Relaxed surfaces of Si4Hf3TeAs (Amm2)

Miller indices refer to the conventional cell with roughly a = 3.6 Å, b = 3.6 Å, c = 50.6 Å. A slab's termination, or an adsorbate's site, needn't be the most stable one. Unless it was free, the lattice is the bulk crystal's, which may come from another functional.

A (001) slab (2 As, 6 Hf, 8 Si and 2 Te atoms), relaxed in r2SCAN with the first 10 atoms held:
18
Lattice="3.6226 0 0 0 3.6321 0 0 0 37.5357" pbc="T T F"
Hf 1.811 0 13.164
As 0 1.816 14.128
As 1.811 0 16.06
Hf 0 1.816 17.019
Si 0 0 19.15
Si 1.811 1.816 19.159
Hf 1.811 0 21.295
Si 0 1.816 22.061
Si 1.811 1.816 23.614
Hf 0 0 24.4
Te 1.811 0 7.491
Hf 0 1.816 8.898
Si 0 0 11.003
Si 1.811 1.816 11.005
Si 1.811 0 26.536
Si 0 1.816 26.53
Hf 1.811 1.816 28.619
Te 0 0 30.044

A (117) slab (10 As, 30 Hf, 40 Si and 10 Te atoms), relaxed in r2SCAN with the first 33 atoms held:
90
Lattice="5.1298 0 0 1.259 27.4208 0 0 0 27.1609" pbc="T T F"
Te 2.612 0.833 11.812
Si 2.592 24.527 11.878
Si 5.157 24.521 11.876
Si 3.878 21.347 12.133
Hf 2.605 10.213 12.347
Hf 1.313 22.089 12.39
Hf 5.163 18.736 12.586
As 5.17 11.124 12.663
Si 2.598 19.46 12.836
Te 5.177 4.021 12.916
Si 1.326 7.756 12.853
Si 3.891 7.756 12.853
Si 1.319 16.297 13.098
Si 3.884 16.289 13.095
As 2.605 12.949 13.295
Hf 2.612 5.344 13.375
Hf 5.17 13.855 13.609
Hf 3.878 26.075 13.771
Te 1.313 27.414 14.235
Si 2.598 23.681 14.299
Si 5.163 23.687 14.301
Si 1.319 20.507 14.557
Hf 5.177 9.373 14.771
Hf 3.884 21.249 14.814
Hf 2.605 17.896 15.009
As 2.612 10.284 15.086
Te 2.619 3.182 15.34
Si 1.333 6.917 15.277
Si 3.898 6.916 15.277
Si 5.17 18.62 15.26
Si 1.326 15.449 15.519
Si 3.891 15.457 15.522
As 5.177 12.11 15.719
As 5.172 12.432 7.355
Te 5.174 6.1 7.837
Hf 2.607 12.198 7.849
Hf 5.146 20.356 7.908
Si 2.587 21.212 7.876
Si 1.33 9.535 8.08
Si 3.89 9.534 8.087
As 2.598 14.914 8.301
Si 1.3 17.949 8.279
Si 3.892 17.926 8.267
Hf 2.61 7.176 8.55
Te 5.168 1.098 8.586
Hf 5.165 15.455 8.845
Hf 2.603 0.088 9.16
Si 1.261 22.33 9.447
Si 2.545 25.189 9.502
Si 5.171 25.172 9.487
Hf 5.173 11.114 9.949
Hf 3.829 22.825 9.953
Hf 2.612 19.599 10.175
Te 2.61 4.906 10.409
Si 1.333 8.652 10.446
Si 3.883 8.651 10.449
As 2.606 11.948 10.355
Si 5.206 20.358 10.462
Si 1.31 17.147 10.66
Si 3.896 17.149 10.659
Hf 5.174 6.223 10.869
As 5.169 13.833 10.923
Hf 2.606 14.706 11.156
Hf 1.302 26.848 11.308
Hf 5.181 4.586 15.856
Hf 2.616 13.022 16.024
Hf 1.312 25.206 16.271
Si 2.605 22.782 16.736
Si 5.153 22.779 16.736
Te 3.876 26.521 16.718
Si 3.84 19.557 16.937
Hf 2.611 8.669 17.131
Hf 1.309 20.298 17.227
Hf 5.219 17.067 17.447
As 5.175 9.34 17.631
Si 1.324 6.277 17.651
Si 3.905 6.277 17.653
Si 1.347 14.661 17.895
Si 3.888 14.699 17.917
Hf 2.616 3.941 17.993
Si 2.661 17.55 17.951
Hf 5.187 12.092 18.232
Te 5.181 2.925 18.56
Hf 3.878 24.294 18.593
As 2.62 11.837 18.684
Si 2.623 21.904 19.09
Si 5.156 21.927 19.106
Te 1.312 25.402 19.293
Si 1.331 18.652 19.516
Hf 3.902 19.512 19.486

A (117) slab (10 As, 30 Hf, 40 Si and 10 Te atoms), relaxed in r2SCAN with the first 33 atoms held:
90
Lattice="5.1298 0 0 1.259 27.4208 0 0 0 26.8624" pbc="T T F"
Hf 5.157 7.864 11.165
Hf 2.585 16.374 11.4
Hf 5.163 1.174 11.562
Te 2.598 2.513 12.026
Si 2.578 26.206 12.092
Si 5.143 26.2 12.09
Si 3.864 23.026 12.347
Hf 2.592 11.892 12.561
Hf 1.299 23.768 12.604
Hf 5.15 20.415 12.8
As 5.157 12.803 12.877
Te 5.163 5.701 13.13
Si 1.313 9.435 13.067
Si 3.878 9.436 13.067
Si 2.585 21.139 13.05
Si 1.306 17.976 13.312
Si 3.871 17.968 13.309
As 2.592 14.629 13.509
Hf 2.598 7.024 13.589
Hf 5.157 15.535 13.823
Hf 2.605 0.334 13.985
Te 5.17 1.673 14.449
Si 2.585 25.361 14.513
Si 5.15 25.367 14.515
Si 1.306 22.186 14.771
Hf 5.163 11.052 14.985
Hf 3.871 22.929 15.028
Hf 2.592 19.575 15.223
As 2.598 11.964 15.3
Si 1.319 8.596 15.491
Si 3.884 8.595 15.491
Si 5.157 20.299 15.474
Te 2.605 4.861 15.554
Si 3.875 24.597 7.292
As 5.15 14.061 7.566
Hf 1.279 25.299 7.895
Si 2.515 22.827 7.958
Te 5.157 7.735 8.101
Hf 2.585 13.838 8.058
Hf 5.089 22.109 8.096
Si 1.311 11.181 8.303
Si 3.873 11.179 8.302
Si 1.267 19.635 8.448
As 2.58 16.558 8.527
Si 3.89 19.614 8.459
Te 5.157 2.901 8.829
Hf 2.591 8.821 8.788
Hf 5.143 17.142 9.057
Hf 2.592 1.855 9.35
Si 2.569 26.964 9.664
Si 5.14 26.972 9.666
Si 1.305 23.747 9.931
Hf 5.155 12.774 10.164
Hf 3.843 24.534 10.157
Hf 2.59 21.276 10.343
Te 2.593 6.563 10.645
As 2.589 13.624 10.571
Si 1.317 10.312 10.673
Si 3.866 10.313 10.673
Si 5.144 21.923 10.66
Si 1.291 18.824 10.862
Si 3.876 18.821 10.87
As 5.15 15.501 11.131
Si 3.9 17.145 15.73
Si 1.299 17.15 15.731
As 5.161 13.828 15.865
Hf 5.168 6.262 16.072
Hf 2.598 14.713 16.233
Hf 1.304 26.862 16.501
Si 5.164 24.44 16.899
Si 2.598 24.451 16.892
Te 2.606 0.742 16.991
Hf 2.604 10.345 17.345
Hf 1.386 21.931 17.36
Hf 5.177 18.764 17.618
Si 3.956 21.41 17.66
Si 1.311 7.953 17.863
Si 3.894 7.951 17.864
As 5.168 11.035 17.851
Si 1.321 16.378 18.111
Si 3.871 16.376 18.102
Si 2.631 19.475 18.077
Hf 2.603 5.618 18.206
Hf 5.169 13.741 18.386
Te 5.168 4.601 18.773
Hf 3.886 25.83 18.815
As 2.607 13.593 18.904
Si 5.139 23.415 19.142
Si 2.611 23.488 19.148
Te 1.315 26.935 19.525

A (115) slab (10 As, 30 Hf, 40 Si and 10 Te atoms), relaxed in r2SCAN with the first 42 atoms held:
90
Lattice="5.1298 0 0 -1.2992 26.6913 0 0 0 29.1281" pbc="T T F"
As 2.592 16.015 12.046
Si 1.319 0.108 12.073
Si 3.884 0.102 12.071
Si 1.313 10.802 12.077
Si 3.878 10.803 12.078
Hf 0.027 16.945 12.277
Te 0.034 7.089 12.48
Si 1.306 23.655 12.616
Hf 2.598 8.448 12.816
Hf 3.871 24.418 12.805
Hf 2.592 21.096 13.304
Si 0.027 21.84 13.488
Hf 2.605 1.822 13.818
Hf 0.034 12.587 13.84
Si 1.313 18.706 14.033
Si 3.878 18.714 14.035
As 2.598 13.523 14.072
Te 0.04 3.198 14.159
As 0.034 15.398 14.536
Si 1.319 10.187 14.567
Si 3.884 10.186 14.567
Si 0.027 26.177 14.561
Si 2.592 26.183 14.563
Hf 2.598 16.329 14.766
Te 2.605 6.473 14.969
Si 3.878 23.039 15.106
Hf 0.04 7.832 15.306
Hf 1.313 23.802 15.295
Hf 0.034 20.48 15.794
Si 2.598 21.224 15.978
Hf 0.047 1.206 16.308
Hf 2.605 11.971 16.33
Si 1.319 18.098 16.525
Si 3.884 18.089 16.523
Te 2.612 2.581 16.649
As 0.04 12.907 16.562
As 2.605 14.782 17.026
Si 1.326 9.57 17.057
Si 3.891 9.571 17.057
Si 0.034 25.567 17.053
Si 2.598 25.561 17.051
Hf 0.04 15.713 17.256
Te 0.034 9.317 7.029
Hf 2.599 9.834 8.071
As 2.596 14.542 8.723
Hf 0.032 14.186 9.211
As 0.024 17.154 9.359
Si 1.293 11.58 9.644
Si 3.903 11.579 9.642
Si 3.955 0.47 9.673
Si 1.336 0.577 9.693
Te 2.598 7.713 9.842
Hf 2.588 17.237 9.873
Si 3.863 24.414 9.897
Hf 0.032 9.179 10.292
Hf 1.268 25.001 10.382
Si 2.554 22.583 10.769
Hf -0.016 21.822 10.912
Hf 0.06 2.322 11.308
Te 2.63 3.62 11.338
Hf 2.596 13.245 11.405
Si 1.292 19.359 11.434
Si 3.882 19.34 11.453
As 0.032 14.135 11.714
Si 1.318 22.409 17.575
Te 0.041 6.046 17.836
Hf 2.606 7.329 17.808
Hf 3.889 23.11 17.78
Hf 2.607 19.882 18.316
Si 0.021 20.657 18.486
Hf 0.034 11.455 18.705
Hf 2.616 0.513 18.824
Si 1.32 17.492 18.96
Si 3.871 17.508 18.966
Te 0.049 1.996 19.262
Si 1.326 9.098 19.439
Si 3.884 9.095 19.437
Si 0.047 24.824 19.535
Si 2.593 24.834 19.527
Hf 2.59 15.155 19.63
As 0.027 14.192 19.661
As 2.601 11.29 19.834
Hf 1.363 22.418 20.168
Si 3.932 21.708 20.339
Hf 0.029 19.218 20.719
Hf -1.252 26.591 21.055
Si 2.583 19.966 21.239
Si 4 16.782 21.273
Si 1.478 17.079 21.344
Te 2.612 0.42 22.089

A (115) slab (10 As, 30 Hf, 40 Si and 10 Te atoms), relaxed in r2SCAN with the first 36 atoms held:
90
Lattice="5.1298 0 0 -1.2992 26.6913 0 0 0 27.2459" pbc="T T F"
Hf 0.034 2.438 11.329
Hf 2.592 13.203 11.35
Si 1.306 19.33 11.546
Si 3.871 19.322 11.544
As 0.027 14.139 11.582
Te 2.598 3.814 11.669
As 2.592 16.015 12.046
Si 1.319 0.108 12.073
Si 3.884 0.102 12.071
Si 1.313 10.802 12.077
Si 3.878 10.803 12.078
Hf 0.027 16.945 12.277
Te 0.034 7.089 12.48
Si 1.306 23.655 12.616
Hf 2.598 8.448 12.816
Hf 3.871 24.418 12.805
Hf 2.592 21.096 13.304
Si 0.027 21.84 13.488
Hf 2.605 1.822 13.818
Hf 0.034 12.587 13.84
Si 1.313 18.706 14.033
Si 3.878 18.714 14.035
As 2.598 13.523 14.072
Te 0.04 3.198 14.159
As 0.034 15.398 14.536
Si 1.319 10.187 14.567
Si 3.884 10.186 14.567
Si 0.027 26.177 14.561
Si 2.592 26.183 14.563
Hf 2.598 16.329 14.766
Te 2.605 6.473 14.969
Si 3.878 23.039 15.106
Hf 0.04 7.832 15.306
Hf 1.313 23.802 15.295
Hf 0.034 20.48 15.794
Si 2.598 21.224 15.978
Te 0.029 9.2 7.027
Si 1.323 24.748 7.441
Hf 3.854 25.507 7.978
Hf 2.594 9.74 8.057
Si -0.043 23.048 8.263
Te 0.029 3.909 8.446
Hf 2.533 22.344 8.464
As 2.588 14.453 8.733
Si 3.836 19.906 9.046
Hf 2.593 2.907 9.064
Hf 0.024 13.979 9.082
Si 1.33 19.885 9.062
As 0.019 16.929 9.396
Si 1.31 0.638 9.586
Si 3.883 0.646 9.586
Si 1.301 11.491 9.62
Si 3.886 11.491 9.621
Te 2.596 7.656 9.861
Hf 2.582 17.487 9.872
Si 3.877 24.143 10.146
Hf 0.03 9.123 10.306
Hf 1.287 24.953 10.298
Hf 0.03 21.715 10.778
Si 2.584 22.395 11.036
Hf 2.604 12.023 16.266
Hf 0.044 1.165 16.402
As 0.04 12.955 16.484
Si 1.335 18.112 16.526
Si 3.876 18.117 16.537
Te 2.606 2.507 16.77
Si 1.326 9.676 16.989
Si 3.882 9.676 16.988
As 2.604 14.759 16.983
Si 0.039 25.491 17.009
Si 2.605 25.48 17.021
Hf 0.042 15.702 17.295
Hf 3.956 23.029 17.709
Hf 2.604 7.441 17.802
Te 0.039 6.141 17.861
Si 1.394 22.541 18.058
Hf 2.617 19.9 18.24
Si 0.073 20.646 18.632
Hf 0.04 11.638 18.674
Hf 2.624 0.355 18.797
Si 1.365 17.574 18.946
Si 3.835 17.569 18.98
Si 0.052 24.746 19.343
Te 0.054 1.514 19.408
Si 1.316 9.241 19.384
Si 3.893 9.243 19.383
Si 2.578 24.671 19.352
Hf 2.606 15.09 19.48
As 2.604 11.412 19.812
As 0.039 14.253 19.791

A (113) slab (10 As, 30 Hf, 40 Si and 10 Te atoms), relaxed in r2SCAN with the first 31 atoms held:
90
Lattice="5.1298 0 0 1.2724 26.1937 0 0 0 27.2997" pbc="T T F"
Hf 5.15 14.835 11.622
As 2.585 15.789 11.764
Si 3.864 25.36 11.889
As 5.15 17.7 12.048
Hf 1.299 26.138 12.004
Hf 2.585 18.648 12.189
Hf 2.592 4.117 12.624
Si 1.306 12.515 12.574
Si 3.871 12.514 12.574
Te 5.157 5.519 12.832
Hf 5.15 22.878 12.817
Si 2.585 23.636 12.929
Te 2.592 8.856 13.327
Hf 5.157 10.241 13.533
Si 1.313 1.862 13.585
Si 3.878 1.868 13.586
Si 1.306 20.577 13.771
Si 3.871 20.568 13.77
Hf 2.592 14.458 14.159
As 5.157 15.412 14.301
Si 1.306 24.984 14.426
Hf 3.871 25.761 14.541
As 2.592 17.323 14.585
Hf 5.157 18.272 14.726
Si 1.313 12.137 15.111
Si 3.878 12.138 15.111
Hf 5.163 3.74 15.161
Te 2.598 5.142 15.369
Hf 2.592 22.502 15.354
Si 5.157 23.259 15.466
Te 5.163 8.479 15.865
Te 5.139 5.476 7.007
Si 1.297 13.433 7.701
Si 3.88 13.434 7.702
Si 2.574 24.451 7.722
Hf 2.574 4.641 7.802
Te 2.588 10.038 7.91
Hf 5.132 23.605 7.922
As 5.153 15.61 8.163
Hf 5.153 11.191 8.475
Si 1.253 2.443 8.604
Si 3.885 2.424 8.595
Si 3.884 21.277 8.741
Si 1.276 21.303 8.75
Si 6.376 25.837 9.059
Hf 2.587 15.336 9.239
As 2.586 18.125 9.367
Hf 2.542 0.207 9.47
Hf 5.151 19.006 9.755
Hf 5.143 4.408 10.058
Si 1.302 12.942 10.1
Si 3.874 12.942 10.1
Te 2.581 5.971 10.205
Hf 2.6 23.28 10.275
Si 5.195 24.083 10.428
Te 5.154 9.262 10.682
Hf 2.589 10.65 10.92
Si 1.322 2.213 11.052
Si 3.845 2.211 11.058
Si 1.297 20.957 11.23
Si 3.88 20.957 11.229
Si 1.322 1.447 16.132
Si 3.867 1.444 16.132
Hf 2.596 9.958 16.125
Si 1.314 20.197 16.308
Si 3.895 20.201 16.305
Hf 5.162 14.145 16.662
As 2.597 15.098 16.702
Si 3.824 24.483 16.938
As 5.174 17.001 17.013
Hf 1.295 25.285 17.093
Hf 2.612 17.907 17.261
Hf 2.594 3.303 17.645
Si 1.33 11.922 17.661
Si 3.86 11.921 17.659
Hf 5.213 22.112 17.91
Te 5.159 4.543 18.103
Si 2.655 22.698 18.319
Hf 5.16 9.666 18.364
Si 1.344 1.046 18.605
Si 3.865 1.071 18.619
Si 1.31 19.81 18.79
Si 3.885 19.882 18.8
Hf 2.599 14.222 19.045
Te 2.595 8.736 19.088
Hf 3.898 24.946 19.438
Hf 5.19 17.098 19.509
As 5.165 14.298 19.631
Si 1.324 24.091 19.639
As 2.624 16.947 20.044

A (113) slab (10 As, 30 Hf, 40 Si and 10 Te atoms), relaxed in r2SCAN with the first 35 atoms held:
90
Lattice="5.1298 0 0 1.2724 26.1937 0 0 0 28.1293" pbc="T T F"
Si 1.306 12.515 11.821
Si 3.871 12.514 11.821
Hf 2.592 4.117 11.87
Te 5.157 5.519 12.079
Hf 5.15 22.878 12.063
Si 2.585 23.636 12.176
Te 2.592 8.856 12.574
Si 1.313 1.862 12.832
Si 3.878 1.868 12.833
Hf 5.157 10.241 12.78
Si 1.306 20.577 13.018
Si 3.871 20.568 13.017
Hf 2.592 14.458 13.406
As 5.157 15.412 13.548
Si 1.306 24.984 13.672
As 2.592 17.323 13.831
Hf 3.871 25.761 13.788
Hf 5.157 18.272 13.972
Hf 5.163 3.74 14.408
Si 1.313 12.137 14.358
Si 3.878 12.138 14.358
Te 2.598 5.142 14.616
Hf 2.592 22.502 14.6
Si 5.157 23.259 14.713
Te 5.163 8.479 15.111
Hf 2.598 9.864 15.317
Si 1.319 1.491 15.37
Si 3.884 1.485 15.369
Si 1.313 20.191 15.554
Si 3.878 20.2 15.555
Hf 5.163 14.082 15.943
As 2.598 15.036 16.085
Si 3.878 24.607 16.21
Hf 1.313 25.384 16.325
As 5.163 16.947 16.369
Te 2.59 10.554 6.942
Hf 5.155 11.168 7.932
As 5.158 15.924 8.141
Si 1.322 25.619 8.406
As 2.584 18.588 8.533
Hf 2.594 15.627 8.66
Hf 2.585 0.218 8.862
Te 2.589 5.312 8.86
Hf 5.148 18.611 9.068
Si 1.327 13.062 9.323
Si 3.855 13.062 9.324
Si 5.091 23.997 9.386
Hf 5.154 4.376 9.57
Hf 2.531 23.308 9.628
Te 5.156 9.22 9.889
Hf 2.59 10.729 10.197
Si 1.315 2.176 10.302
Si 3.873 2.168 10.309
Si 1.299 20.928 10.397
Si 3.857 20.935 10.373
Hf 5.156 14.892 10.924
As 2.591 15.806 11.157
Si 3.894 25.268 11.156
Hf 1.303 26.068 11.239
As 5.15 17.73 11.414
Hf 2.584 18.665 11.461
Hf 2.595 17.9 16.522
Si 1.315 11.803 16.807
Si 3.878 11.804 16.806
Hf 2.605 3.333 17.041
Hf 5.146 22.163 17.145
Te 5.167 4.703 17.279
Si 2.531 23.002 17.315
Hf 5.161 9.664 17.837
Si 1.336 1.028 17.889
Si 3.9 1.036 17.88
Te 2.596 8.385 18.014
Si 1.317 19.878 18.014
Si 3.877 19.879 18.018
Hf 2.596 13.768 18.323
Hf 3.96 24.851 18.822
As 5.16 14.147 18.928
Hf 5.161 17.595 18.893
Si 1.309 11.59 19.229
Si 3.888 11.595 19.23
Si 1.398 24.409 19.252
As 2.593 17.075 19.439
Hf 5.182 2.76 19.505
Hf 2.618 21.736 19.631
Te 2.612 3.98 19.996
Si 5.203 22.552 19.966
Si 1.307 0.455 20.294
Si 3.913 0.53 20.286
Si 1.313 19.46 20.398
Si 3.898 19.471 20.409

A (111) slab (8 As, 24 Hf, 32 Si and 8 Te atoms), relaxed in r2SCAN with the first 30 atoms held:
72
Lattice="5.1298 0 0 -1.2858 25.9414 0 0 0 24.8446" pbc="T T F"
Hf 2.578 5.425 10.53
Te 0.013 6.84 10.6
Te 2.578 10.21 10.767
Hf 0.013 11.609 10.836
Hf 2.578 15.867 11.047
As 0.013 16.83 11.094
As 2.578 18.76 11.19
Hf 0.013 19.717 11.237
Hf 2.578 23.989 11.449
Si 0.013 24.754 11.487
Si 1.299 3.275 11.707
Si 3.864 3.281 11.708
Si 1.299 13.65 12.221
Si 3.864 13.651 12.221
Si 1.299 21.782 12.624
Si 3.864 21.791 12.624
Si 0.02 0.3 12.844
Hf 2.585 1.084 12.883
Hf 0.02 5.298 13.092
Te 2.585 6.714 13.162
Te 0.02 10.083 13.328
Hf 2.585 11.482 13.398
Hf 0.02 15.74 13.608
As 2.585 16.704 13.656
As 0.02 18.633 13.752
Hf 2.585 19.591 13.799
Hf 0.02 23.862 14.01
Si 2.585 24.627 14.048
Si 3.871 3.148 14.269
Si 1.306 3.154 14.27
Te 2.583 6.325 7.421
Si 0.016 0.46 7.553
Te 0.011 11.016 7.636
Si 1.355 22.071 7.697
Si 3.901 21.92 7.771
Hf 2.569 1.253 7.91
Hf 0.018 5.455 8.209
As -0.001 19.464 8.156
As 2.561 16.817 8.289
Hf 2.575 11.791 8.508
Si 2.524 24.815 8.636
Hf 0 16.085 8.695
Hf 2.566 19.755 8.787
Hf -0.036 24.101 8.87
Si 1.298 3.339 9.158
Si 3.864 3.331 9.174
Si 1.285 13.806 9.694
Si 3.867 13.804 9.699
Si 1.282 21.93 10.116
Si 3.863 21.94 10.168
Si 2.619 0.337 10.304
Hf 0.028 1.138 10.323
Si 1.288 13.57 14.703
Si 3.876 13.572 14.707
Si 1.319 21.695 15.186
Si 3.875 21.695 15.246
Hf 0.108 0.849 15.406
Hf 2.595 5.044 15.653
Si 2.677 0.436 15.833
Hf 0.017 11.531 15.923
Te 0.025 6.335 15.963
Hf 2.579 15.848 16.046
Hf 0.028 19.413 16.146
Te 2.581 10.255 16.208
Hf 2.617 23.831 16.453
As 2.589 18.617 16.597
Si 3.841 2.786 16.697
Si 1.312 2.902 16.692
Si 0.066 24.625 16.755
Si 1.293 13.597 17.131
Si 3.869 13.595 17.136
As 0.015 15.827 17.099

A (111) slab (8 As, 24 Hf, 32 Si and 8 Te atoms), relaxed in r2SCAN with the first 30 atoms held:
72
Lattice="5.1298 0 0 -1.2858 25.9414 0 0 0 24.7338" pbc="T T F"
Si 1.293 21.918 10.465
Si 3.857 21.909 10.464
Si 2.578 0.427 10.685
Hf 0.013 1.211 10.724
Hf 2.578 5.425 10.932
Te 0.013 6.84 11.002
Te 2.578 10.21 11.169
Hf 0.013 11.609 11.238
Hf 2.578 15.867 11.449
As 0.013 16.83 11.497
As 2.578 18.76 11.592
Hf 0.013 19.717 11.64
Hf 2.578 23.989 11.851
Si 0.013 24.754 11.889
Si 1.299 3.275 12.11
Si 3.864 3.281 12.11
Si 1.299 13.65 12.624
Si 3.864 13.651 12.624
Si 1.299 21.782 13.026
Si 3.864 21.791 13.026
Si 0.02 0.3 13.247
Hf 2.585 1.084 13.286
Hf 0.02 5.298 13.494
Te 2.585 6.714 13.564
Te 0.02 10.083 13.731
Hf 2.585 11.482 13.8
Hf 0.02 15.74 14.011
As 2.585 16.704 14.059
As 0.02 18.633 14.154
Hf 2.585 19.591 14.202
Si 1.299 14.021 7.7
Si 3.854 14.022 7.706
Te 2.577 6.349 7.821
As 2.575 16.228 7.907
Si 5.101 0.471 7.958
Si 3.951 21.96 8.063
Si 1.459 22.337 8.066
Hf 2.539 1.277 8.286
Te 0.014 10.638 8.331
Hf 0.012 5.488 8.602
Hf 2.579 11.878 8.724
As 0.041 18.909 8.884
Hf 0.007 16.088 9.04
Si 2.47 24.801 9.012
Hf 2.603 19.863 9.178
Hf -0.085 24.176 9.3
Si 1.29 3.367 9.542
Si 3.848 3.359 9.556
Si 1.304 13.806 10.136
Si 3.852 13.805 10.14
Hf -0.003 23.878 14.42
Si 2.511 24.764 14.466
Si 1.31 3.105 14.614
Si 3.871 3.101 14.627
Si 1.313 13.576 15.166
Si 3.856 13.576 15.169
Si 1.318 21.651 15.597
Si 3.872 21.651 15.591
Hf 0.092 0.856 15.808
Hf 2.595 5.009 16.029
Hf 0.019 11.439 16.135
Si 2.657 0.498 16.275
Te 0.024 6.294 16.361
Hf 2.585 15.791 16.392
Hf 0.03 19.221 16.587
Hf 2.605 23.826 16.827
Te 2.584 10.569 16.911
As 0.02 16.34 16.896
Si 3.849 2.807 17.088
Si 1.322 2.887 17.064
As 2.594 19.083 17.092
Si 0.056 24.647 17.144
